Relaxed crystal structures

MgTi2O4 (Cc), relaxed in r2SCAN+U:
{"group": "Cc", "cell": {"a": 5.973, "b": 10.22, "c": 5.666, "beta": 121.24}, "sites": [["Mg", "4a", 0, 0.1255, 0], ["Ti", "4a", 0.2159, 0.3791, 0.9418], ["Ti", "4a", 0.2793, 0.129, 0.5643], ["O", "4a", 0.1083, 0.0311, 0.7507], ["O", "4a", 0.132, 0.4559, 0.216], ["O", "4a", 0.36, 0.2106, 0.2669], ["O", "4a", 0.3969, 0.2913, 0.7785]]}
